Relaxed crystal structures

Li2HgSn (F-43m), relaxed in r2SCAN:
{"group": "F-43m", "cell": {"a": 6.76}, "sites": [["Li", "4a", 0, 0, 0], ["Li", "4c", 0.25, 0.25, 0.25], ["Sn", "4b", 0.5, 0.5, 0.5], ["Hg", "4d", 0.75, 0.75, 0.75]]}

Cs2HgSn (Cmcm), relaxed in r2SCAN:
{"group": "Cmcm", "cell": {"a": 12.068, "b": 8.511, "c": 7.271}, "sites": [["Cs", "8g", 0.1661, 0.6624, 0.25], ["Hg", "4a", 0, 0, 0], ["Sn", "4c", 0, 0.2453, 0.25]]}

Cs2PtHg (Fm-3m), relaxed in r2SCAN:
{"group": "Fm-3m", "cell": {"a": 8.414}, "sites": [["Cs", "8c", 0.25, 0.25, 0.25], ["Pt", "4a", 0, 0, 0], ["Hg", "4b", 0.5, 0.5, 0.5]]}

Cs2HgSn (P3121), relaxed in r2SCAN:
{"group": "P3_121", "cell": {"a": 9.462, "c": 7.583}, "sites": [["Cs", "6c", 0.4358, 0.2484, 0.8279], ["Sn", "3a", 0.3, 0, "1/3"], ["Hg", "3b", 0.8797, 0, "5/6"]]}

Cs2PtHg (Cmcm), relaxed in r2SCAN:
{"group": "Cmcm", "cell": {"a": 10.899, "b": 7.525, "c": 7.819}, "sites": [["Cs", "8g", 0.1713, 0.7201, 0.25], ["Pt", "4a", 0, 0, 0], ["Hg", "4c", 0, 0.2516, 0.25]]}

Cs2HgPb (Cmcm), relaxed in r2SCAN:
{"group": "Cmcm", "cell": {"a": 12.17, "b": 8.557, "c": 7.38}, "sites": [["Cs", "8g", 0.1663, 0.6679, 0.25], ["Hg", "4a", 0, 0, 0], ["Pb", "4c", 0, 0.255, 0.25]]}
